Relaxed structures: amorphous SiO2/HfO2 with an oxide layer of 50% Ba and 50% Ho

Each slab has the added oxide between SiO2 below and HfO2 above. Learned potentials melted, quenched and relaxed it. DFT then relaxed only its middle, for up to 12 steps.

A slab (Ba4Hf24Ho4O106Si24), relaxed in r2SCAN:
162
Lattice="10.5 0 0 0 10.5 0 0 0 30" pbc="T T F"
O 5.676 0.878 5.403
O 5.989 3.707 5.535
O 4.788 8.552 5.619
O 7.83 5.786 5.81
O 5.156 6.067 6.165
Si 5.198 10.013 6.222
Si 5.959 2.256 6.285
Si 6.423 5.077 6.311
O -0.001 6.681 6.258
O 2.629 6.923 6.297
Si 4.192 7.309 6.525
O 2.158 2.069 6.679
O 1.403 4.589 6.674
Si 8.938 6.659 6.665
O 8.448 8.192 6.658
O 8.978 0.225 6.893
O 7.445 2.252 6.908
O 3.774 10.405 6.891
Si 1.363 6.176 6.998
O 10.113 2.678 7.201
O 6.44 9.789 7.243
O 4.737 2.256 7.385
Si 1.163 3.161 7.361
Si 3.377 1.341 7.475
Si 8.837 1.728 7.506
Si 8.029 9.513 7.451
O 6.666 4.734 7.905
O 4.245 7.67 8.122
O 8.926 6.031 8.176
O 1.363 6.406 8.625
O 6.693 7.176 8.746
O 1.645 3.34 8.917
Si 7.486 5.762 8.859
O 2.813 1.052 8.972
O 8.643 1.626 9.113
O 8.263 9.516 9.061
Si 5.213 7.354 9.363
Si 1.912 2.05 9.895
Si 8.194 0.343 9.99
Si 0.749 6.107 10.077
O 5.14 8.745 10.241
O 6.632 0.562 10.304
O 10.449 4.664 10.251
O 7.768 5.191 10.335
O 0.657 1.189 10.406
O 4.96 6.057 10.356
O 9.901 6.911 10.706
Si 9.22 5.439 11.015
O 1.931 6.288 11.126
Si 5.604 10.061 11.11
O 2.621 2.577 11.242
O 5.041 3.44 11.164
O 4.351 0.655 11.253
O 8.973 0.397 11.417
Si 5.001 5.047 11.687
Si 4.095 2.206 11.784
Si 10.463 1.016 11.887
O 10.125 2.548 12.407
Ba 7.255 2.587 12.517
O 9.111 4.914 12.521
O 6.21 9.675 12.504
O 3.663 5.196 12.588
O 6.226 5.191 12.712
Si 2.191 5.868 12.689
O 0.677 0.115 12.949
O 1.16 4.683 13.209
O 4.339 2.14 13.346
Si 10.228 3.935 13.285
Ba 3.011 9.635 13.382
O 2.102 7.128 13.641
Ba 7.85 9.163 14.432
O 9.582 3.681 14.697
O 6.68 3.034 14.881
Ho 6.362 5.43 14.909
O 5.079 7.219 15.018
O 5.046 10.031 15.087
O 8.968 0.865 15.283
O 2.499 0.869 15.431
Ho 4.448 1.72 15.446
O 8.216 6.593 15.372
Si 5.067 8.604 15.887
Hf 8.357 2.587 15.988
Ba 1.667 6.809 16.127
Ho 0.564 0.633 16.17
O 3.919 3.542 16.623
O 6.453 8.617 16.703
O 7.507 4.707 16.843
Si 8.603 5.968 16.828
O 3.679 8.606 16.805
O 0.285 8.977 16.814
O 10.258 2.491 17.148
O 10.113 5.391 17.059
O 7.26 2.163 17.607
O 8.326 6.967 18.114
Hf 3.604 4.083 18.422
O 1.86 5.296 18.408
O 1.63 0.098 18.47
O 5.22 0.051 18.492
Hf 0.168 3.855 18.512
O 5.333 5.271 18.497
Hf 3.532 9.403 18.63
Hf 6.843 3.731 18.74
Ho 6.96 8.906 18.72
O 8.872 10.101 18.687
Hf 0.15 9.072 18.778
O 2.09 2.85 19.105
O 8.764 4.366 19.068
O 2.052 8.084 19.189
O 4.897 2.844 19.346
O 4.784 8.087 19.423
O 10.282 2.256 19.923
O 10.289 7.449 19.952
Hf 1.581 1.238 20.145
Hf 8.699 6.165 20.074
Hf 1.646 6.35 20.145
Hf 8.735 0.993 20.156
Hf 5.441 1.117 20.154
O 7.204 2.268 20.218
Hf 5.395 6.372 20.199
O 7.146 7.437 20.331
O 3.47 0.177 20.511
O 0.147 5.032 20.587
O 6.909 4.96 20.636
O 3.495 5.389 20.561
O 0.086 10.293 20.637
O 6.99 10.278 20.635
O 1.766 1.003 22.272
O 5.265 1.007 22.272
O 8.758 1.008 22.273
O 1.767 6.253 22.271
O 5.264 6.256 22.27
O 8.758 6.257 22.271
O 1.77 3.727 22.463
O 5.27 3.73 22.468
O 8.77 3.732 22.469
O 1.771 8.978 22.464
O 5.271 8.98 22.469
O 8.769 8.982 22.469
Hf 0.02 4.844 22.755
Hf 3.52 4.845 22.755
Hf 7.019 4.847 22.758
Hf 0.021 10.094 22.756
Hf 3.521 10.094 22.757
Hf 7.019 10.097 22.76
Hf 1.77 2.258 23.855
Hf 5.27 2.259 23.858
Hf 8.769 2.261 23.858
Hf 1.77 7.507 23.854
Hf 5.27 7.507 23.857
Hf 8.769 7.51 23.857
O 0.017 0.965 24.225
O 3.521 0.965 24.228
O 7.015 0.968 24.232
O 0.017 6.215 24.223
O 3.52 6.214 24.227
O 7.015 6.217 24.23
O 0.022 3.406 24.282
O 3.518 3.406 24.282
O 7.021 3.409 24.284
O 0.022 8.655 24.281
O 3.519 8.656 24.282
O 7.021 8.659 24.284

A slab (Ba4Hf24Ho4O106Si24), relaxed in r2SCAN:
162
Lattice="10.5 0 0 0 10.5 0 0 0 29" pbc="T T F"
O 0.797 4.043 5.148
O 8.543 4.627 5.124
O 10.306 6.548 5.146
O 1.223 1.496 5.156
O 3.434 2.932 5.44
O 5.775 4.204 5.385
O 0.224 9.252 5.484
Si 10.056 5 5.629
Si 1.808 2.898 5.764
Si 1.114 0.074 5.937
Si 7.151 4.893 5.948
O 6.842 6.506 5.981
O 2.092 7.518 5.977
Si 0.482 7.724 6.029
O 2.669 10.062 5.99
Si 4.738 3.371 6.343
O 4.549 8.046 6.286
Si 3.081 8.616 6.624
Si 5.918 7.465 6.918
O 5.706 2.26 7.113
O 0.391 0.531 7.305
O 10.038 4.964 7.26
O 1.788 3.089 7.402
O 7.397 4.171 7.395
O 6.677 8.809 7.399
O 8.363 1.619 7.49
O 4.088 4.281 7.539
O 0.072 7.45 7.604
Si 7.131 2.637 7.88
Si 9.507 0.617 8.112
O 5.611 6.534 8.21
O 2.691 8.867 8.19
O 8.942 9.605 8.217
Si 2.647 4.184 8.274
O 1.87 5.605 8.264
Si 0.286 5.98 8.285
Si 7.537 9.067 8.745
O 6.936 2.514 9.49
O 6.805 10.353 9.456
O 9.734 1.253 9.573
O 10.152 5.836 9.706
Si 5.879 7.064 9.715
O 7.35 7.802 9.736
O 1.784 1.236 9.798
O 2.949 3.74 9.777
Si 3.153 8.595 9.834
O 4.628 1.371 9.896
O 4.736 8.177 9.946
Si 6.224 1.171 10.181
Si 0.433 0.767 10.598
Si 3.191 1.079 10.571
Ba 9.22 3.961 10.748
O 2.414 7.393 10.668
O 0.377 9.648 10.777
O 3.204 9.95 10.796
O 5.949 5.952 10.874
Si 2.848 3.872 11.369
O 6.594 1.12 11.729
O 1.606 4.906 11.679
O 3.021 2.246 11.791
O 0.074 1.624 11.885
Si 1.744 6.616 11.98
O 4.128 4.536 12.077
O 0.227 7.261 12.107
Si 10.437 8.901 12.219
Si 5.457 5.449 12.363
O 8.881 9.315 12.429
Ho 8.578 1.031 12.684
O 6.482 4.297 12.886
O 8.744 3.214 13.225
Ba 6.391 8.99 13.316
O 2.435 6.649 13.414
O 5.276 6.593 13.438
O 0.897 9.473 13.358
Ba 4.718 2.564 14.111
Si 7.674 4.085 14.055
O 7.407 0.694 14.391
O 8.136 5.584 14.442
Ba 0.276 5.686 14.832
O 3.261 0.843 15.322
O 7.092 3.271 15.331
Ho 1.494 10.025 15.287
Ho 3.816 6.424 15.396
O 2.901 4.308 15.551
O 9.914 0.199 15.79
O 6.175 8.251 15.752
Hf 8.437 1.482 15.912
O 9.826 3.092 15.876
O 9.25 7.53 15.948
O 2.702 8.341 16.016
Hf 7.409 6.649 16.074
O 5.706 5.499 16.322
O 5.187 2.108 16.646
Si 3.879 1.166 16.805
O 7.621 0.013 17.298
O 0.667 5.143 17.41
Ho 9.434 9.077 17.448
O 4.3 10.223 17.432
Hf 2.48 3.979 17.463
O 8.06 5.137 17.495
O 2.969 6.153 17.457
Hf 6.2 3.721 17.598
O 1.087 9.78 17.585
O 2.701 1.848 17.677
Hf 9.707 3.747 17.718
Hf 6.054 9.169 17.655
O 8.158 2.431 17.751
O 7.477 7.736 17.977
Hf 2.878 8.733 18.067
O 4.342 4.134 18.174
O 4.758 7.836 18.405
O 0.59 2.664 18.589
O 9.848 7.446 18.991
Hf 1.024 0.773 19.077
Hf 4.206 5.988 19.111
Hf 7.532 1.072 19.233
Hf 0.932 6.216 19.204
Hf 8.103 6.276 19.229
O 6.284 2.553 19.271
O 9.596 0.084 19.382
O 6.213 5.364 19.423
O 2.421 7.467 19.542
O 6.333 10.004 19.534
O 2.446 4.801 19.622
O 9.613 4.897 19.626
O 2.568 10.133 19.613
O 0.854 0.84 21.264
O 4.36 0.836 21.259
O 7.865 0.837 21.259
O 0.864 6.092 21.273
O 4.37 6.091 21.265
O 7.864 6.09 21.268
O 4.364 3.563 21.45
O 0.861 3.566 21.462
O 7.864 3.562 21.459
O 0.859 8.812 21.465
O 4.36 8.811 21.458
O 7.864 8.809 21.46
Hf 2.615 4.682 21.749
Hf 6.114 4.68 21.747
Hf 2.61 9.929 21.748
Hf 6.112 9.925 21.742
Hf 9.61 9.929 21.748
Hf 9.611 4.681 21.755
Hf 0.86 2.093 22.849
Hf 4.362 2.094 22.841
Hf 7.861 2.089 22.845
Hf 0.861 7.345 22.858
Hf 4.363 7.342 22.852
Hf 7.862 7.342 22.855
O 2.61 0.801 23.215
O 6.113 0.797 23.211
O 9.608 0.798 23.222
O 6.113 6.047 23.224
O 9.611 6.049 23.23
O 2.62 6.05 23.223
O 2.615 3.242 23.271
O 6.109 3.239 23.271
O 9.61 3.24 23.279
O 2.611 8.493 23.279
O 6.111 8.491 23.275
O 9.61 8.493 23.283

A slab (Ba4Hf24Ho4O106Si24), relaxed in r2SCAN:
162
Lattice="10.5 0 0 0 10.5 0 0 0 29" pbc="T T F"
O 4.267 8.167 5.028
O 5.078 5.465 5.082
O 4.216 2.88 5.157
O 3.462 0.288 5.271
O 9.48 2.924 5.468
O 6.843 3.628 5.521
O 1.594 2.156 5.551
Si 5.203 6.975 5.707
O 1.657 8.867 5.667
Si 3.172 1.799 5.828
Si 5.261 3.991 5.782
O 6.788 7.422 5.81
Si 3.259 9.254 5.779
O 10.28 0.239 5.904
O 8.656 5.58 5.991
O 9.494 8.159 6.04
Si 0.085 1.847 6.1
Si 8.335 3.964 6.095
Si 0.212 9.227 6.391
Si 8.275 7.118 6.472
O 4.516 6.729 7.147
O 3.715 9.208 7.349
O 3.427 1.845 7.439
O 4.916 3.97 7.394
O 0.013 2.103 7.701
O 8.313 3.641 7.676
O 0.502 9.185 8.009
O 8.092 7.309 8.092
Si 3.869 7.798 8.147
Si 4.4 2.756 8.367
Si 9.313 2.744 8.569
O 2.362 7.375 8.575
O 5.733 1.923 8.762
O 8.352 1.383 8.854
Si 1.403 8.538 9.227
Si 6.886 1.142 9.517
O 4.758 8.135 9.464
O 6.598 10.044 9.527
O 3.828 3.536 9.63
Si 8.358 6.789 9.632
O 2.231 9.898 9.585
O 9.679 5.805 9.661
O 9.62 3.243 10.048
O 1.36 4.352 9.957
O 7.102 5.805 10.112
Si 5.395 9.309 10.376
O 2.212 1.802 10.461
Si 2.499 3.387 10.517
Si 10.358 4.635 10.564
O 0.653 8.159 10.554
O 8.472 7.969 10.676
O 4.365 0.024 10.774
Si 2.764 0.3 10.772
Ba 9.492 10.219 10.777
O 7.129 1.495 11.091
Si 6.687 5.392 11.607
O 5.952 8.629 11.713
O 5.07 5.262 11.782
O 2.825 3.837 12.043
O 7.31 3.959 12.061
O 10.354 4.82 12.139
O 2.095 0.008 12.195
Si 6.751 2.447 12.345
O 5.102 2.637 12.335
Si 4.322 4.107 12.632
O 7.217 6.459 12.718
Ba 10.259 7.322 12.806
Si 6.786 8.04 12.957
O 10.178 0.555 13.27
O 8.109 8.805 13.464
Si 1.199 0.085 13.553
O 7.271 1.906 13.735
O 4.985 10.443 13.874
O 4.254 4.126 14.205
O 1.263 9.119 14.204
O 5.791 7.927 14.274
Ho 4.069 1.765 14.372
O 1.94 1.113 14.614
Ba 0.364 3.575 14.681
Ho 8.485 0.327 14.938
Si 5.335 9.374 15.006
Ba 6.933 3.884 15.586
O 6.696 9.684 15.834
O 9.274 2.136 15.904
O 9.111 5.817 15.874
Ho 7.846 7.712 15.97
O 4.076 9.174 16.02
O 4.89 2.19 16.145
O 9.424 9.221 16.066
Ho 1.82 9.667 16.238
O 0.446 3.922 17.494
O 6.195 7.006 17.504
O 0.992 8.156 17.527
O 0.519 0.471 17.649
O 3.088 0.389 17.779
O 8.39 3.902 17.83
Hf 9.639 5.519 17.85
O 8.446 0.477 17.917
O 3.254 4.093 17.87
O 5.756 4.064 17.851
O 5.619 0.515 18.03
Hf 9.689 2.186 17.971
O 3.519 7.457 18.009
O 8.758 7.491 17.968
Hf 4.561 2.297 18.11
Hf 4.505 9.33 18.136
Hf 9.779 9.322 18.168
Hf 4.584 5.729 18.323
O 0.746 5.872 19.128
Hf 1.822 4.041 19.255
Hf 1.911 7.583 19.307
Hf 7.085 0.468 19.403
Hf 1.815 0.561 19.39
O 0.683 2.295 19.444
Hf 7.107 3.96 19.438
Hf 7.206 7.395 19.365
O 6.007 9.036 19.445
O 5.966 2.285 19.646
O 8.52 5.653 19.732
O 0.695 9.31 19.705
O 3.2 2.229 19.763
O 8.492 2.242 19.788
O 5.937 5.76 19.789
O 8.47 9.232 19.833
O 3.263 9.314 19.798
O 3.189 5.725 19.86
O 2.085 0.494 21.484
O 7.334 0.491 21.485
O 2.084 3.992 21.486
O 7.332 3.993 21.486
O 2.084 7.493 21.484
O 7.335 7.489 21.484
O 4.612 0.494 21.685
O 9.864 0.49 21.684
O 4.612 3.996 21.684
O 9.862 3.988 21.685
O 4.613 7.494 21.683
O 9.863 7.491 21.682
Hf 3.502 2.244 21.969
Hf 8.751 2.239 21.97
Hf 3.501 5.745 21.97
Hf 8.752 5.74 21.969
Hf 3.502 9.242 21.969
Hf 8.753 9.242 21.969
Hf 0.84 0.489 23.072
Hf 6.087 0.492 23.072
Hf 0.838 3.988 23.072
Hf 6.087 3.993 23.073
Hf 0.837 7.489 23.071
Hf 6.09 7.492 23.071
O 2.136 2.241 23.442
O 7.382 2.241 23.441
O 2.136 5.743 23.443
O 7.386 5.744 23.444
O 2.136 9.241 23.442
O 7.385 9.244 23.441
O 4.942 2.245 23.497
O 10.194 2.238 23.497
O 4.945 5.746 23.496
O 10.195 5.739 23.494
O 4.944 9.242 23.496
O 10.194 9.239 23.496

A slab (Ba4Hf24Ho4O106Si24), relaxed in r2SCAN:
162
Lattice="10.5 0 0 0 10.5 0 0 0 29" pbc="T T F"
O 6.141 0.869 5.001
O 4.824 8.987 5.122
O 6.362 3.542 5.227
O 5.346 5.989 5.179
O 8.602 1.873 5.287
O 3.577 0.885 5.621
Si 7.016 2.098 5.628
Si 4.957 0.007 5.729
O 0.947 1.643 5.761
O 10.083 3.88 5.75
O 9.335 6.486 5.811
Si 5.143 7.518 5.789
O 1.465 5.712 5.855
Si 9.977 2.309 6.096
Si 5.979 4.816 6.157
Si 10.425 5.354 6.307
O 6.708 7.78 6.269
Si 2.174 0.802 6.441
O 1.809 9.721 6.413
Si 7.979 6.825 6.687
O 3.753 7.246 6.652
O 7.331 5.355 6.876
Si 2.366 6.455 7.006
O 6.782 2.084 7.24
O 5.356 10.391 7.326
O 5.014 4.557 7.437
O 9.706 1.882 7.643
O 1.222 7.476 7.551
Si 1.21 9.049 7.761
O 10.347 5.186 7.922
O 2.41 1.189 8.038
O 8.545 7.534 8.007
O 10.334 9.829 8.036
Si 6.513 0.741 8.097
O 2.702 5.34 8.133
O 7.905 10.429 8.116
Si 9.359 0.531 8.477
Si 4.13 4.897 8.754
Si 2.973 0.069 9.233
O 1.931 9.356 9.163
Si 9.767 5.227 9.427
O 4.285 9.551 9.351
Si 8.199 7.742 9.609
O 6.147 0.712 9.666
O 9.281 3.735 9.691
O 4.729 6.085 9.688
O 3.927 3.603 9.761
O 6.738 8.495 9.87
O 9.426 1.042 9.998
O 8.448 6.13 9.961
Si 5.67 9.698 10.172
O 0.525 5.761 10.291
O 3.027 0.861 10.627
O 9.223 8.535 10.588
Si 9.378 2.501 10.739
Si 4.448 6.197 11.314
O 0.336 2.685 11.432
Si 4.036 3.398 11.392
O 2.826 6.319 11.537
O 8.171 2.635 11.739
Si 1.219 6.212 11.673
O 5.233 10.037 11.724
Si 4.006 0.664 11.933
O 4.822 2.085 11.944
O 4.869 4.693 11.894
O 5.339 7.193 12.116
O 2.651 3.364 12.209
O 0.698 7.65 12.175
Si 9.707 8.418 12.192
Si 1.091 3.432 12.637
Ba 7.515 5.154 12.577
O 0.775 5.051 12.759
O 9.988 9.85 12.896
O 8.748 7.48 13.065
O 3.171 0.229 13.194
Ba 7.695 1.025 13.488
O 0.699 2.661 13.986
Ho 1.15 0.133 14.214
Ba 4.324 8.45 14.173
O 7.492 3.487 14.341
O 2.098 8.932 15.13
Ba 10.32 7.419 15.371
O 2.156 1.435 15.8
O 5.937 1.496 15.816
O 9.154 1.792 15.82
Hf 0.45 2.898 16.057
O 10.445 9.919 16.099
Hf 7.332 2.942 16.16
O 2.177 4.269 16.178
Ho 3.937 2.749 16.296
O 9.861 4.527 16.439
O 4.597 9.511 16.423
O 5.627 4.205 16.492
Ho 2.573 10.089 16.997
O 7.662 9.446 17.309
Hf 9.316 0.193 17.498
Hf 5.904 10.493 17.521
O 0.378 1.66 17.757
O 0.676 6.662 17.785
O 4.152 1.193 17.881
O 7.55 1.427 17.871
Hf 2.371 5.322 17.898
O 4.18 6.447 17.863
O 7.682 6.42 17.926
O 7.738 3.974 17.95
Hf 5.98 5.23 18.226
O 3.627 3.791 18.328
Hf 9.432 5.175 18.356
O 0.92 4.22 18.718
O 2.439 8.867 18.868
O 9.83 9.165 18.874
O 5.585 9.09 19.032
Ho 7.682 8.1 19.261
Hf 7.609 2.578 19.545
Hf 4.149 7.75 19.46
Hf 0.709 7.844 19.46
Hf 4.233 2.341 19.567
Hf 0.476 2.475 19.59
O 5.864 3.753 19.605
O 9.293 3.778 19.821
O 9.328 1.239 19.943
O 2.402 6.471 19.933
O 5.826 6.559 19.933
O 9.511 6.622 19.916
O 5.925 1.237 19.991
O 2.339 1.601 19.999
O 0.632 2.48 21.633
O 4.125 2.483 21.631
O 7.633 2.48 21.63
O 0.63 7.729 21.628
O 4.125 7.732 21.628
O 7.633 7.73 21.625
O 0.636 5.202 21.824
O 4.133 5.206 21.823
O 7.635 5.204 21.818
O 0.634 10.453 21.823
O 4.133 10.457 21.822
O 7.634 10.455 21.824
Hf 2.383 1.074 22.116
Hf 5.885 1.072 22.114
Hf 9.385 1.071 22.116
Hf 2.383 6.323 22.114
Hf 5.885 6.322 22.109
Hf 9.386 6.321 22.111
Hf 0.634 3.736 23.217
Hf 4.133 3.739 23.214
Hf 7.635 3.738 23.211
Hf 0.633 8.985 23.213
Hf 4.133 8.988 23.212
Hf 7.634 8.984 23.211
O 2.383 2.447 23.587
O 5.883 2.447 23.582
O 9.384 2.444 23.586
O 2.386 4.889 23.644
O 5.887 4.887 23.638
O 9.383 4.887 23.64
O 2.381 7.696 23.584
O 5.884 7.695 23.577
O 9.383 7.693 23.58
O 2.385 10.138 23.642
O 5.884 10.136 23.641
O 9.385 10.134 23.642

A slab (Ba4Hf24Ho4O106Si24), relaxed in r2SCAN:
162
Lattice="10.5 0 0 0 10.5 0 0 0 29" pbc="T T F"
O 1.266 4.502 5.015
O 0.423 7.21 5.124
O 9.204 5.132 5.192
O 2.024 1.841 5.341
O 6.231 4.824 5.38
O 7.524 7.031 5.449
O 1.295 9.807 5.408
O 6.347 9.361 5.53
Si 0.225 5.643 5.58
O 9.134 9.117 5.563
O 3.734 3.728 5.724
Si 2.143 3.384 5.844
Si 7.704 5.474 5.787
Si 0.193 8.676 5.848
O 3.873 10.435 5.932
Si 7.675 8.526 6.01
Si 2.305 0.413 6.074
Si 4.957 4.532 6.409
Si 5.14 9.681 6.605
O 4.251 5.845 7.047
O 0.579 5.734 7.173
O 7.866 5.01 7.335
O 4.654 8.32 7.344
O 1.551 3.405 7.386
O 0.396 8.59 7.44
O 5.615 3.677 7.625
O 7.579 8.41 7.636
O 2.048 0.667 7.658
O 5.914 10.472 7.807
O 7.849 2.363 8.074
Si 4.088 7.032 8.134
Si 7.139 3.821 8.154
Si 1.022 4.642 8.298
O 2.556 7.418 8.485
Si 7.001 9.549 8.63
Si 1.189 8.236 8.788
O 8.297 10.462 8.976
Si 2.156 0.568 9.254
O 10.238 4.686 9.31
O 2.242 4.924 9.361
Si 7.89 1.499 9.459
O 4.891 6.645 9.482
O 3.701 0.728 9.633
O 1.525 9.585 9.641
O 7.199 4.263 9.714
O 0.128 7.379 9.703
O 6.333 1.326 9.891
O 1.234 1.692 9.999
O 6.485 8.911 10.029
Si 10.211 5.945 10.355
Si 4.892 1.265 10.625
O 8.858 1.869 10.619
Si 2.267 4.947 11.002
O 8.75 6 11.039
Si 4.909 6.461 11.095
Si 7.538 4.863 11.152
O 4.664 2.577 11.428
O 0.862 5.677 11.488
O 3.521 5.777 11.546
Si 1.37 2.168 11.562
O 2.274 3.495 11.642
O 6.198 5.638 11.631
Si 5.995 9.134 11.596
Ba 9.367 10.065 11.576
O 5.081 10.477 11.684
O 4.957 7.875 11.896
O 1.956 0.867 12.299
O 8.012 3.859 12.327
O 0.088 2.657 12.421
O 7.177 9.14 12.646
Si 9.105 2.858 13.108
O 8.509 1.423 13.452
Ba 5.85 1.963 13.546
O 0.205 9.095 13.633
Hf 1.828 10.106 13.824
Ba 9.655 6.496 14.244
O 9.52 3.733 14.443
O 3.426 9.267 14.613
Ho 5.035 7.791 15.045
O 1.518 0.802 15.294
Ho 1.007 2.996 15.372
O 4.344 1.319 15.463
O 3.903 6.098 15.575
Ba 8.72 10.227 15.565
O 1.24 5.317 15.687
O 6.89 2.619 15.794
O 7.681 5.608 15.893
O 6.933 8.253 15.885
O 3.119 3.597 16.139
Si 2.778 5.171 16.227
O 9.585 7.685 16.423
Hf 8.241 3.825 16.536
Hf 3.532 10.435 16.496
O 9.983 2.476 16.714
O 4.279 8.555 16.91
Ho 5.124 2.613 17.105
Hf 7.808 7.196 17.328
O 5.109 0.533 17.81
O 9.362 5.211 17.814
O 2.641 5.639 17.849
O 2.18 0.396 17.945
Ho 0.46 6.816 17.902
O 9.548 10.46 17.957
O 6.923 3.747 18.16
O 5.833 6.358 18.156
Hf 0.242 1.556 18.437
Hf 3.986 7.269 18.43
O 1.561 3.064 18.641
O 2.05 8.13 18.707
O 7.163 8.863 18.662
O 4.351 3.539 19.048
O 9.374 7.676 19.05
O 9.441 2.641 19.428
Hf 5.887 4.842 19.507
Hf 5.777 10.139 19.516
Hf 2.565 4.362 19.61
Hf 8.96 9.532 19.571
Hf 9.379 4.536 19.69
O 4.342 8.68 19.715
Hf 2.474 9.863 19.688
O 0.686 5.479 19.997
O 0.587 0.244 20.111
O 4.064 5.87 20.11
O 7.525 0.421 20.184
O 4.018 0.594 20.219
O 7.671 5.53 20.178
O 2.35 4.485 21.785
O 5.853 4.477 21.788
O 9.35 4.48 21.785
O 2.345 9.731 21.785
O 5.851 9.728 21.79
O 9.341 9.731 21.788
O 2.35 1.756 21.987
O 5.85 1.752 21.994
O 9.348 1.756 21.989
O 2.348 7.008 21.971
O 5.847 7.002 21.979
O 9.345 7.005 21.975
Hf 0.597 0.641 22.274
Hf 4.098 0.641 22.281
Hf 7.599 0.638 22.282
Hf 0.596 5.89 22.263
Hf 4.096 5.888 22.269
Hf 7.597 5.886 22.269
Hf 2.35 3.227 23.371
Hf 5.852 3.224 23.375
Hf 9.352 3.226 23.373
Hf 2.346 8.472 23.364
Hf 5.848 8.469 23.369
Hf 9.346 8.47 23.367
O 0.599 4.516 23.736
O 4.097 4.515 23.741
O 7.602 4.514 23.743
O 0.593 9.761 23.739
O 4.093 9.759 23.743
O 7.595 9.758 23.748
O 0.601 2.075 23.802
O 4.099 2.075 23.807
O 7.601 2.073 23.81
O 0.598 7.32 23.791
O 4.094 7.32 23.795
O 7.597 7.318 23.795

A slab (Ba4Hf24Ho4O106Si24), relaxed in r2SCAN:
162
Lattice="10.5 0 0 0 10.5 0 0 0 30" pbc="T T F"
O 4.432 2.27 5.442
O 1.666 3.479 5.559
O 6.175 0.134 5.727
O 9.395 3.806 5.786
O 7.003 2.709 5.86
O 8.606 9.774 6.111
Si 5.783 1.675 6.169
Si 3.135 2.977 6.175
O 7.207 5.324 6.402
O 6.801 7.912 6.384
O 0.163 8.031 6.434
Si 0.353 3.848 6.51
Si 7.929 3.869 6.513
Si 7.053 9.508 6.554
O 0.58 0.2 6.668
O 3.737 4.37 6.74
O 2.503 6.864 6.887
Si 10.016 9.482 6.851
O 0.433 5.36 7.127
O 2.725 1.775 7.181
Si 6.63 6.561 7.289
Si 0.928 6.899 7.34
Si 3.577 5.791 7.486
O 5.041 6.431 7.578
Si 1.262 1.297 7.67
O 0.365 2.667 7.657
O 5.627 1.62 7.804
O 8.175 3.65 8.099
O 6.676 9.743 8.127
O 9.646 9.429 8.419
O 7.392 6.573 8.734
Si 6.426 0.661 8.861
O 2.892 5.455 8.917
O 0.65 7.372 8.895
O 1.536 0.612 9.099
O 7.923 1.244 9.124
Si 8.24 2.79 9.456
Si 10.243 8.494 9.6
O 9.551 5.402 9.824
Si 8.296 6.392 10.038
O 5.579 0.46 10.232
O 9.604 2.958 10.298
O 6.973 3.332 10.322
O 1.516 4.023 10.304
Si 2.987 4.785 10.388
O 4.637 4.477 10.465
O 9.018 7.814 10.451
Si 0.89 0.28 10.595
O 0.9 9.109 10.581
Si 10.424 4.308 10.723
Si 6.178 4.523 11.038
O 7.123 5.864 11.048
O 9.899 0.476 11.096
O 1.947 0.889 11.673
Si 5.563 0.635 11.858
O 2.852 5.385 11.931
O 4.811 2.07 12.221
O 10.267 4.79 12.226
O 7.026 0.632 12.474
O 6.232 4.216 12.637
O 4.592 10.028 12.591
Ba 0.917 7.33 12.717
Ho 8.977 10.487 13.029
Si 1.693 1.559 13.136
O 1.854 3.16 13.057
Si 5.278 3.106 13.357
Si 2.602 4.553 13.356
O 9.384 8.493 13.587
O 0.256 1.187 13.763
Si 3.662 10.053 13.93
Ba 8.733 3.672 14.004
O 4.062 4.054 13.984
O 2.523 8.965 14.049
O 2.899 1.017 14.127
O 1.933 5.531 14.388
O 6.011 2.604 14.667
O 8.79 5.819 15.175
O 4.746 10.027 15.241
Ho 8.358 7.851 15.315
O 8.469 10.4 15.317
Ba 0.787 10.254 15.924
Ho 4.861 3.783 16.27
Ba 0.465 5.307 16.375
O 6.132 8.165 16.548
O 9.819 2.867 16.607
Si 4.771 9.105 16.578
Ho 7.11 0.601 16.677
O 9.978 8.014 16.737
O 3.29 8.557 16.898
O 2.934 3.348 17.009
O 6.408 2.607 17.096
O 5.269 9.998 17.916
O 5.275 4.635 18.313
O 8.136 9.414 18.371
O 1.108 1.426 18.501
Hf 9.81 2.609 18.465
O 8.073 1.432 18.574
O 1.179 6.739 18.571
O 8.054 6.862 18.595
O 1.036 9.299 18.572
Hf 9.823 8.087 18.682
Hf 2.635 2.823 18.842
O 4.621 7.247 18.774
Hf 2.725 8.093 18.778
Hf 6.463 8.185 18.753
O 4.553 2 18.945
Hf 6.477 3.004 19.04
O 0.735 3.981 19.067
O 8.4 3.991 19.097
Hf 4.721 5.602 20.033
O 3.07 9.632 20.014
Hf 1.077 0.179 20.125
Hf 4.672 0.387 20.114
O 3.038 4.417 20.051
Hf 8.156 0.144 20.154
Hf 1.273 5.543 20.184
Hf 7.993 5.599 20.183
O 6.318 9.589 20.24
O 9.811 9.446 20.347
O 9.882 1.521 20.55
O 9.886 6.537 20.511
O 2.731 1.544 20.632
O 6.458 1.592 20.623
O 6.319 4.407 20.572
O 2.832 6.883 20.595
O 6.412 6.931 20.563
O 1.123 0.41 22.259
O 4.624 0.414 22.259
O 8.13 0.41 22.26
O 1.121 5.66 22.26
O 4.62 5.663 22.258
O 8.13 5.662 22.26
O 1.122 2.938 22.455
O 4.619 2.941 22.452
O 8.12 2.939 22.457
O 1.119 8.188 22.459
O 4.618 8.19 22.455
O 8.116 8.188 22.458
Hf 2.87 1.827 22.742
Hf 6.368 1.829 22.744
Hf 9.871 1.825 22.743
Hf 2.868 7.078 22.744
Hf 6.367 7.077 22.745
Hf 9.868 7.075 22.745
Hf 1.122 4.412 23.844
Hf 4.619 4.413 23.843
Hf 8.123 4.412 23.844
Hf 1.12 9.663 23.845
Hf 4.619 9.663 23.844
Hf 8.12 9.662 23.844
O 2.869 0.458 24.215
O 6.371 0.457 24.214
O 9.871 0.456 24.217
O 2.869 5.708 24.217
O 6.371 5.706 24.214
O 9.872 5.707 24.219
O 2.872 3.266 24.269
O 6.368 3.267 24.268
O 9.871 3.266 24.266
O 2.87 8.518 24.27
O 6.365 8.516 24.272
O 9.867 8.515 24.269
